Relaxed surfaces of Ca3V17O20 (C2/m)

Miller indices refer to the conventional cell with roughly a = 8.8 Å, b = 8.8 Å, c = 11.2 Å, beta = 101.3°. A slab's termination, or an adsorbate's site, needn't be the most stable one. Unless it was free, the lattice is the bulk crystal's, which may come from another functional.

A (001) slab with CO added as an adsorbate (1 C, 6 Ca, 41 O and 34 V atoms), relaxed in r2SCAN+U with the first 32 atoms held:
82
Lattice="8.7753 0 0 0 8.7758 0 0 0 23.8108" pbc="T T F"
Ca 4.409 0 6.137
Ca 0.021 4.388 6.138
V 0.043 0 6.332
O 2.143 -0.001 6.315
O 0.022 2.128 6.319
O 4.409 2.26 6.318
O 2.281 4.387 6.301
V 4.43 4.387 6.33
O 6.53 4.387 6.315
O 4.409 6.516 6.319
O 0.021 6.648 6.319
O 6.668 8.775 6.302
V 2.219 2.176 6.398
V 6.607 2.211 6.399
V 2.22 6.599 6.398
V 6.606 6.564 6.399
V 6.526 -0.001 8.433
O 8.728 0 8.398
V 2.138 4.387 8.433
O 4.341 4.388 8.397
V 2.16 -0.001 8.49
O 4.346 0 8.479
O 2.175 2.194 8.489
V 4.368 2.184 8.469
O 6.563 2.191 8.489
V 8.756 2.204 8.47
V 6.547 4.387 8.491
O 8.734 4.388 8.48
O 2.176 6.579 8.488
V 4.369 6.592 8.469
O 6.563 6.582 8.49
V 8.756 6.572 8.469
O 2.258 0.001 10.647
V 4.373 -0.001 10.656
Ca 8.757 0 10.658
O 4.396 2.118 10.651
V 2.209 2.216 10.68
V 6.599 2.166 10.656
O 0.014 2.269 10.656
O 2.095 4.383 10.653
Ca 4.37 4.387 10.654
O 6.646 4.386 10.657
V 8.761 4.387 10.658
O 0.01 6.506 10.657
V 2.21 6.554 10.657
V 6.597 6.606 10.658
O 4.397 6.657 10.657
O 6.483 8.774 10.66
V 4.357 2.182 12.835
O 6.558 2.191 12.822
V 8.756 2.207 12.848
V 6.544 4.387 12.824
O 8.727 4.391 12.841
O 2.169 6.575 12.823
V 4.362 6.592 12.843
O 6.558 6.583 12.829
V 8.751 6.573 12.843
V 2.158 8.774 12.81
O 4.344 8.774 12.837
V 6.519 0 12.883
O 8.726 0.003 12.919
O 2.175 2.192 12.889
V 2.129 4.381 12.873
O 4.338 4.389 12.91
V 6.583 2.213 14.909
V 2.202 6.594 14.912
V 6.587 6.563 14.919
O 2.127 8.775 14.932
V 0.024 0.002 14.981
O 6.656 0.002 15.022
O 0.006 2.129 14.962
O 4.379 2.259 14.955
O 2.262 4.369 14.975
V 4.407 4.385 14.973
O 6.515 4.385 14.995
O 4.391 6.516 14.997
O 0.007 6.653 14.999
V 2.176 2.168 15.063
Ca 4.387 0.003 15.192
Ca 0.004 4.389 15.197
C 2.197 2.131 17.068
O 2.226 2.096 18.221

A (001) slab with CO added as an adsorbate (1 C, 6 Ca, 41 O and 34 V atoms), relaxed in r2SCAN+U with the first 32 atoms held:
82
Lattice="8.7753 0 0 0 8.7758 0 0 0 23.8108" pbc="T T F"
Ca 4.409 0 6.137
Ca 0.021 4.388 6.138
V 0.043 0 6.332
O 2.143 -0.001 6.315
O 0.022 2.128 6.319
O 4.409 2.26 6.318
O 2.281 4.387 6.301
V 4.43 4.387 6.33
O 6.53 4.387 6.315
O 4.409 6.516 6.319
O 0.021 6.648 6.319
O 6.668 8.775 6.302
V 2.219 2.176 6.398
V 6.607 2.211 6.399
V 2.22 6.599 6.398
V 6.606 6.564 6.399
V 6.526 -0.001 8.433
O 8.728 0 8.398
V 2.138 4.387 8.433
O 4.341 4.388 8.397
V 2.16 -0.001 8.49
O 4.346 0 8.479
O 2.175 2.194 8.489
V 4.368 2.184 8.469
O 6.563 2.191 8.489
V 8.756 2.204 8.47
V 6.547 4.387 8.491
O 8.734 4.388 8.48
O 2.176 6.579 8.488
V 4.369 6.592 8.469
O 6.563 6.582 8.49
V 8.756 6.572 8.469
O 2.267 0.003 10.651
V 4.38 0.004 10.656
O 6.489 0.003 10.657
Ca 8.764 0.003 10.659
O 4.405 2.121 10.653
V 2.217 2.223 10.656
V 6.604 2.171 10.656
O 0.017 2.273 10.655
O 2.101 4.391 10.658
Ca 4.375 4.391 10.659
O 6.651 4.391 10.653
V 8.766 4.391 10.657
O 0.017 6.51 10.655
V 2.217 6.559 10.656
V 6.604 6.611 10.657
O 4.405 6.662 10.652
V 2.169 0.006 12.821
O 4.349 0.007 12.828
O 2.178 2.203 12.824
V 4.371 2.185 12.842
O 6.566 2.197 12.826
V 8.759 2.211 12.842
V 6.553 4.394 12.821
O 8.74 4.396 12.835
O 2.178 6.585 12.824
V 4.372 6.605 12.841
O 6.567 6.59 12.826
V 8.759 6.579 12.842
V 6.518 0.006 12.881
O 8.732 0.008 12.914
V 2.143 4.394 12.882
O 4.348 4.395 12.914
V 2.225 2.181 14.916
V 6.604 2.213 14.919
V 2.226 6.611 14.916
V 6.602 6.577 14.92
V 0.036 0.007 14.973
O 2.133 0.008 14.978
O 6.68 0.007 15
O 0.024 2.131 14.99
O 4.411 2.276 14.981
O 2.284 4.395 15.015
V 4.42 4.395 14.973
O 6.522 4.394 14.984
O 4.411 6.515 14.979
O 0.024 6.661 14.99
Ca 0.019 4.396 15.181
Ca 4.409 0.007 15.254
C 4.666 8.764 17.949
O 4.87 8.754 19.069

A (001) slab with CO added as an adsorbate (1 C, 6 Ca, 41 O and 34 V atoms), relaxed in r2SCAN+U with the first 32 atoms held:
82
Lattice="8.7753 0 0 0 8.7758 0 0 0 23.8108" pbc="T T F"
Ca 4.409 0 6.137
Ca 0.021 4.388 6.138
V 0.043 0 6.332
O 2.143 -0.001 6.315
O 0.022 2.128 6.319
O 4.409 2.26 6.318
O 2.281 4.387 6.301
V 4.43 4.387 6.33
O 6.53 4.387 6.315
O 4.409 6.516 6.319
O 0.021 6.648 6.319
O 6.668 8.775 6.302
V 2.219 2.176 6.398
V 6.607 2.211 6.399
V 2.22 6.599 6.398
V 6.606 6.564 6.399
V 6.526 -0.001 8.433
O 8.728 0 8.398
V 2.138 4.387 8.433
O 4.341 4.388 8.397
V 2.16 -0.001 8.49
O 4.346 0 8.479
O 2.175 2.194 8.489
V 4.368 2.184 8.469
O 6.563 2.191 8.489
V 8.756 2.204 8.47
V 6.547 4.387 8.491
O 8.734 4.388 8.48
O 2.176 6.579 8.488
V 4.369 6.592 8.469
O 6.563 6.582 8.49
V 8.756 6.572 8.469
V 4.373 0 10.656
O 6.487 -0.001 10.658
Ca 8.761 0 10.677
O 4.399 2.119 10.656
V 2.212 2.218 10.656
V 6.599 2.167 10.655
O 0.012 2.268 10.652
O 2.097 4.387 10.659
Ca 4.371 4.388 10.657
O 6.647 4.387 10.656
V 8.762 4.388 10.657
O 0.013 6.508 10.651
V 2.212 6.556 10.656
V 6.599 6.607 10.655
O 4.399 6.657 10.657
O 2.258 8.775 10.653
O 4.345 0 12.834
O 2.175 2.195 12.826
V 4.366 2.183 12.842
O 6.561 2.191 12.823
V 8.754 2.203 12.833
V 6.548 4.387 12.822
O 8.734 4.388 12.835
O 2.175 6.578 12.826
V 4.366 6.593 12.842
O 6.561 6.582 12.822
V 8.754 6.573 12.833
V 2.148 8.775 12.826
V 2.137 4.387 12.882
O 4.341 4.388 12.917
V 6.527 8.775 12.879
O 8.729 0 12.99
O 2.121 -0.001 14.945
V 2.214 2.179 14.916
V 6.6 2.21 14.91
V 2.214 6.596 14.916
V 6.6 6.565 14.91
O 6.687 -0.001 14.992
O 0.017 2.109 14.952
O 4.403 2.258 14.995
O 2.272 4.387 15.019
V 4.423 4.388 14.984
O 6.528 4.387 14.991
O 4.403 6.518 14.995
O 0.017 6.666 14.952
V 0.037 0 15.143
Ca 4.402 0 15.177
Ca 0.012 4.387 15.178
C 0.047 0 17.152
O 0.024 0 18.307

A (001) slab with H2O added as an adsorbate (6 Ca, 2 H, 41 O and 34 V atoms), relaxed in r2SCAN+U with the first 32 atoms held:
83
Lattice="8.7753 0 0 0 8.7758 0 0 0 23.8108" pbc="T T F"
Ca 4.409 0 6.137
Ca 0.021 4.388 6.138
V 0.043 0 6.332
O 2.143 -0.001 6.315
O 0.022 2.128 6.319
O 4.409 2.26 6.318
O 2.281 4.387 6.301
V 4.43 4.387 6.33
O 6.53 4.387 6.315
O 4.409 6.516 6.319
O 0.021 6.648 6.319
O 6.668 8.775 6.302
V 2.219 2.176 6.398
V 6.607 2.211 6.399
V 2.22 6.599 6.398
V 6.606 6.564 6.399
V 6.526 -0.001 8.433
O 8.728 0 8.398
V 2.138 4.387 8.433
O 4.341 4.388 8.397
V 2.16 -0.001 8.49
O 4.346 0 8.479
O 2.175 2.194 8.489
V 4.368 2.184 8.469
O 6.563 2.191 8.489
V 8.756 2.204 8.47
V 6.547 4.387 8.491
O 8.734 4.388 8.48
O 2.176 6.579 8.488
V 4.369 6.592 8.469
O 6.563 6.582 8.49
V 8.756 6.572 8.469
O 4.402 2.107 10.647
V 2.212 2.203 10.66
V 6.602 2.153 10.655
O 0.012 2.257 10.659
O 2.094 4.372 10.652
Ca 4.367 4.375 10.655
O 6.643 4.375 10.672
V 8.76 4.376 10.654
O 0.013 6.494 10.656
V 2.215 6.541 10.655
O 4.403 6.645 10.655
V 6.601 6.596 10.656
O 2.263 8.76 10.65
V 4.377 8.765 10.655
O 6.488 8.762 10.659
Ca 8.762 8.763 10.661
O 2.173 2.169 12.818
V 4.367 2.161 12.829
O 6.564 2.18 12.824
V 6.528 4.369 12.836
O 8.718 4.367 12.833
O 2.176 6.554 12.821
V 4.368 6.579 12.839
O 6.562 6.555 12.827
V 8.759 6.551 12.844
V 2.164 8.754 12.818
O 4.354 8.756 12.834
V 8.761 2.182 12.852
V 2.134 4.361 12.873
O 4.325 4.368 12.93
V 6.529 8.756 12.882
O 8.727 8.752 12.922
V 6.633 2.173 14.915
O 4.451 2.257 14.95
V 2.248 6.569 14.912
V 6.637 6.567 14.918
O 0.033 2.107 14.997
V 2.253 2.146 14.963
O 2.328 4.37 14.987
V 4.492 4.382 14.995
O 6.527 4.372 15.02
O 4.441 6.493 14.976
O 0.042 6.627 14.992
O 2.16 8.734 14.97
V 0.075 8.76 14.99
O 6.683 8.756 15.014
Ca 0.049 4.364 15.161
Ca 4.411 8.768 15.198
H 3.189 3.039 17.085
O 2.614 2.247 17.162
H 1.859 2.518 17.696

A (001) slab with H2O added as an adsorbate (6 Ca, 2 H, 41 O and 34 V atoms, net moment 0.7 μB), relaxed in r2SCAN+U with the first 32 atoms held:
83
Lattice="8.7753 0 0 0 8.7758 0 0 0 23.8108" pbc="T T F"
Ca 4.409 0 6.137
Ca 0.021 4.388 6.138
V 0.043 0 6.332
O 2.143 -0.001 6.315
O 0.022 2.128 6.319
O 4.409 2.26 6.318
O 2.281 4.387 6.301
V 4.43 4.387 6.33
O 6.53 4.387 6.315
O 4.409 6.516 6.319
O 0.021 6.648 6.319
O 6.668 8.775 6.302
V 2.219 2.176 6.398
V 6.607 2.211 6.399
V 2.22 6.599 6.398
V 6.606 6.564 6.399
V 6.526 -0.001 8.433
O 8.728 0 8.398
V 2.138 4.387 8.433
O 4.341 4.388 8.397
V 2.16 -0.001 8.49
O 4.346 0 8.479
O 2.175 2.194 8.489
V 4.368 2.184 8.469
O 6.563 2.191 8.489
V 8.756 2.204 8.47
V 6.547 4.387 8.491
O 8.734 4.388 8.48
O 2.176 6.579 8.488
V 4.369 6.592 8.469
O 6.563 6.582 8.49
V 8.756 6.572 8.469
O 0.019 6.493 10.648
O 2.265 8.762 10.647
O 4.406 2.106 10.653
V 2.217 2.205 10.658
V 6.605 2.153 10.655
O 0.018 2.256 10.654
O 2.101 4.373 10.655
Ca 4.374 4.375 10.658
O 6.651 4.373 10.653
V 8.767 4.375 10.656
V 2.219 6.542 10.654
O 4.406 6.645 10.655
V 6.605 6.593 10.655
V 4.38 8.764 10.657
O 6.49 8.761 10.666
Ca 8.765 8.762 10.661
O 2.18 2.17 12.829
V 4.372 2.161 12.838
O 6.57 2.163 12.825
V 8.764 2.18 12.839
V 6.555 4.361 12.82
O 8.739 4.362 12.836
V 8.762 6.545 12.831
O 2.182 6.556 12.823
V 4.371 6.571 12.841
O 6.567 6.558 12.825
V 2.161 8.755 12.818
O 4.353 8.754 12.836
V 2.142 4.364 12.879
O 4.35 4.367 12.916
O 8.732 8.748 12.923
V 6.529 8.75 12.886
V 2.226 2.167 14.941
V 6.6 2.19 14.913
V 6.608 6.537 14.913
V 2.215 6.574 14.919
O 2.102 8.75 14.949
O 0.019 2.081 14.976
O 4.419 2.24 14.979
O 2.285 4.371 15.002
V 4.43 4.368 14.985
O 6.535 4.363 14.985
O 4.417 6.497 14.989
O 0.021 6.634 14.962
V 0.007 8.743 15.018
O 6.671 8.749 15.037
Ca 0.027 4.361 15.196
Ca 4.383 8.755 15.187
O 0.018 0.033 17.239
H 7.883 0.253 17.477
H 0.534 0.826 17.459

A (001) slab with H2O added as an adsorbate (6 Ca, 2 H, 41 O and 34 V atoms), relaxed in r2SCAN+U with the first 32 atoms held:
83
Lattice="8.7753 0 0 0 8.7758 0 0 0 23.8108" pbc="T T F"
Ca 4.409 0 6.137
Ca 0.021 4.388 6.138
V 0.043 0 6.332
O 2.143 -0.001 6.315
O 0.022 2.128 6.319
O 4.409 2.26 6.318
O 2.281 4.387 6.301
V 4.43 4.387 6.33
O 6.53 4.387 6.315
O 4.409 6.516 6.319
O 0.021 6.648 6.319
O 6.668 8.775 6.302
V 2.219 2.176 6.398
V 6.607 2.211 6.399
V 2.22 6.599 6.398
V 6.606 6.564 6.399
V 6.526 -0.001 8.433
O 8.728 0 8.398
V 2.138 4.387 8.433
O 4.341 4.388 8.397
V 2.16 -0.001 8.49
O 4.346 0 8.479
O 2.175 2.194 8.489
V 4.368 2.184 8.469
O 6.563 2.191 8.489
V 8.756 2.204 8.47
V 6.547 4.387 8.491
O 8.734 4.388 8.48
O 2.176 6.579 8.488
V 4.369 6.592 8.469
O 6.563 6.582 8.49
V 8.756 6.572 8.469
O 4.4 2.118 10.649
V 4.376 0 10.657
O 6.487 -0.001 10.658
Ca 8.761 0.001 10.66
V 2.211 2.217 10.662
V 6.6 2.167 10.657
O 0.01 2.27 10.66
O 2.093 4.386 10.651
Ca 4.366 4.386 10.655
O 6.642 4.388 10.674
V 8.759 4.388 10.657
O 0.011 6.507 10.658
V 2.212 6.555 10.656
V 6.6 6.608 10.658
O 4.4 6.656 10.655
O 2.261 8.774 10.651
V 2.166 0 12.82
O 4.355 -0.001 12.837
O 2.174 2.192 12.822
V 4.368 2.179 12.834
O 6.565 2.202 12.826
V 6.526 4.39 12.838
O 8.717 4.39 12.838
O 2.179 6.577 12.821
V 4.371 6.599 12.84
O 6.565 6.577 12.828
V 8.761 6.573 12.846
V 6.529 0.003 12.882
O 8.728 -0.001 12.921
V 8.763 2.204 12.855
V 2.136 4.383 12.873
O 4.324 4.386 12.931
V 6.638 2.198 14.917
V 2.254 6.591 14.913
V 6.639 6.594 14.919
V 0.077 0.006 14.988
O 6.683 0.005 15.014
O 0.036 2.13 15.002
V 2.258 2.174 14.97
O 4.457 2.277 14.951
O 2.339 4.398 14.984
V 4.5 4.402 14.999
O 6.529 4.398 15.023
O 4.446 6.515 14.977
O 0.045 6.649 14.993
O 2.162 8.758 14.969
Ca 4.412 0.014 15.204
Ca 0.055 4.388 15.165
H 3.344 2.988 17.044
O 2.698 2.254 17.154
H 2.036 2.58 17.772

A (001) slab with H2O added as an adsorbate (6 Ca, 2 H, 41 O and 34 V atoms), relaxed in r2SCAN+U with the first 32 atoms held:
83
Lattice="8.7753 0 0 0 8.7758 0 0 0 23.8108" pbc="T T F"
Ca 4.409 0 6.137
Ca 0.021 4.388 6.138
V 0.043 0 6.332
O 2.143 -0.001 6.315
O 0.022 2.128 6.319
O 4.409 2.26 6.318
O 2.281 4.387 6.301
V 4.43 4.387 6.33
O 6.53 4.387 6.315
O 4.409 6.516 6.319
O 0.021 6.648 6.319
O 6.668 8.775 6.302
V 2.219 2.176 6.398
V 6.607 2.211 6.399
V 2.22 6.599 6.398
V 6.606 6.564 6.399
V 6.526 -0.001 8.433
O 8.728 0 8.398
V 2.138 4.387 8.433
O 4.341 4.388 8.397
V 2.16 -0.001 8.49
O 4.346 0 8.479
O 2.175 2.194 8.489
V 4.368 2.184 8.469
O 6.563 2.191 8.489
V 8.756 2.204 8.47
V 6.547 4.387 8.491
O 8.734 4.388 8.48
O 2.176 6.579 8.488
V 4.369 6.592 8.469
O 6.563 6.582 8.49
V 8.756 6.572 8.469
O 2.258 -0.001 10.659
V 4.373 0.001 10.657
O 6.484 0 10.656
O 4.399 2.119 10.657
V 2.211 2.22 10.657
V 6.599 2.168 10.657
O 0.011 2.268 10.66
O 2.097 4.388 10.653
Ca 4.372 4.388 10.657
O 6.648 4.387 10.656
V 8.762 4.387 10.663
O 0.012 6.505 10.658
V 2.212 6.556 10.657
V 6.6 6.607 10.656
O 4.399 6.658 10.657
Ca 8.758 8.775 10.658
V 2.156 0.001 12.826
O 4.343 0.002 12.835
O 2.174 2.194 12.825
V 4.368 2.187 12.842
O 6.564 2.191 12.826
V 8.756 2.208 12.847
V 6.558 4.388 12.826
O 8.737 4.386 12.848
O 2.177 6.585 12.828
V 4.37 6.593 12.84
O 6.568 6.585 12.824
V 8.76 6.565 12.844
V 6.525 0 12.879
V 2.134 4.389 12.881
O 4.346 4.392 12.914
O 8.723 8.764 12.92
V 2.226 2.185 14.914
V 6.6 2.219 14.914
V 2.24 6.587 14.918
V 6.585 6.56 14.908
V 0.049 0.035 14.982
O 2.14 0.004 15.001
O 6.667 0.005 15.007
O 0.022 2.129 14.999
O 4.408 2.263 14.994
O 2.285 4.388 14.998
V 4.432 4.385 14.979
O 6.534 4.391 14.992
O 4.411 6.516 14.996
O 0.022 6.667 14.993
Ca 4.407 0.005 15.177
Ca 0.025 4.364 15.275
H 0.067 6.361 16.586
O 0.198 5.754 17.382
H 8.427 6.088 18.096

A (001) slab (6 Ca, 40 O and 34 V atoms), relaxed in r2SCAN+U with the first 32 atoms held:
80
Lattice="8.7753 0 0 0 8.7758 0 0 0 23.8108" pbc="T T F"
Ca 4.409 0 6.137
Ca 0.021 4.388 6.138
V 0.043 0 6.332
O 2.143 -0.001 6.315
O 0.022 2.128 6.319
O 4.409 2.26 6.318
O 2.281 4.387 6.301
V 4.43 4.387 6.33
O 6.53 4.387 6.315
O 4.409 6.516 6.319
O 0.021 6.648 6.319
O 6.668 8.775 6.302
V 2.219 2.176 6.398
V 6.607 2.211 6.399
V 2.22 6.599 6.398
V 6.606 6.564 6.399
V 6.526 -0.001 8.433
O 8.728 0 8.398
V 2.138 4.387 8.433
O 4.341 4.388 8.397
V 2.16 -0.001 8.49
O 4.346 0 8.479
O 2.175 2.194 8.489
V 4.368 2.184 8.469
O 6.563 2.191 8.489
V 8.756 2.204 8.47
V 6.547 4.387 8.491
O 8.734 4.388 8.48
O 2.176 6.579 8.488
V 4.369 6.592 8.469
O 6.563 6.582 8.49
V 8.756 6.572 8.469
O 2.258 -0.001 10.658
V 4.374 0 10.657
O 6.484 -0.001 10.658
Ca 8.758 0 10.658
O 4.399 2.119 10.657
V 2.211 2.219 10.657
V 6.599 2.167 10.658
O 0.011 2.269 10.658
O 2.097 4.387 10.658
Ca 4.371 4.388 10.657
O 6.646 4.387 10.657
V 8.762 4.388 10.657
O 0.011 6.507 10.658
V 2.211 6.555 10.657
V 6.598 6.607 10.658
O 4.399 6.657 10.658
O 4.346 0 12.835
O 2.175 2.194 12.825
V 4.368 2.184 12.846
O 6.563 2.191 12.826
V 8.755 2.204 12.846
V 6.549 4.387 12.826
O 8.735 4.388 12.835
O 2.175 6.579 12.825
V 4.368 6.591 12.846
O 6.563 6.582 12.826
V 8.756 6.572 12.846
V 2.16 8.775 12.825
O 8.729 0 12.917
V 2.139 4.387 12.883
O 4.343 4.388 12.916
V 6.526 8.775 12.882
V 2.216 2.176 14.916
V 6.604 2.21 14.916
V 2.217 6.599 14.916
V 6.605 6.565 14.916
V 0.041 0 14.983
O 2.141 0 15.002
O 6.666 -0.001 15.014
O 0.019 2.128 14.996
O 4.405 2.261 14.996
O 2.28 4.387 15.014
V 4.428 4.388 14.984
O 6.529 4.387 15.001
O 4.407 6.516 14.996
O 0.02 6.648 14.996
Ca 4.406 0 15.177
Ca 0.019 4.388 15.177
